Relaxed surfaces of TeCa2C2 (C2/m)

Miller indices refer to the conventional cell with roughly a = 7.6 Å, b = 4.2 Å, c = 7.6 Å, beta = 112.5°. A slab's termination, or an adsorbate's site, needn't be the most stable one. Unless it was free, the lattice is the bulk crystal's, which may come from another functional.

A (10-1) slab (10 C, 10 Ca and 5 Te atoms), relaxed in r2SCAN:
25
Lattice="4.1626 0 0 0 8.5156 0 0 0 28.8745" pbc="T T F"
C 0.419 4.032 7.913
Te 4.111 7.988 7.984
Ca 1.864 1.759 8.242
Ca 2.235 5.667 8.198
C 3.739 3.369 8.555
C 1.786 1.564 10.737
Ca 3.984 3.282 11.186
Te 1.974 5.622 11.296
Ca 4.097 7.966 11.274
C 2.104 1.148 11.873
C 0.004 7.69 13.832
Ca 2.093 0.895 14.396
Te 4.15 3.242 14.429
Ca 2.044 5.589 14.463
C 4.133 7.31 15.027
C 2.033 5.336 16.986
Te 2.162 0.862 17.563
Ca 0.04 7.033 17.585
Ca 0.153 3.202 17.673
C 2.351 4.92 18.122
C 0.397 3.115 20.304
Ca 2.272 4.725 20.617
Ca 1.902 0.817 20.661
C 3.718 2.452 20.946
Te 0.026 7.012 20.875
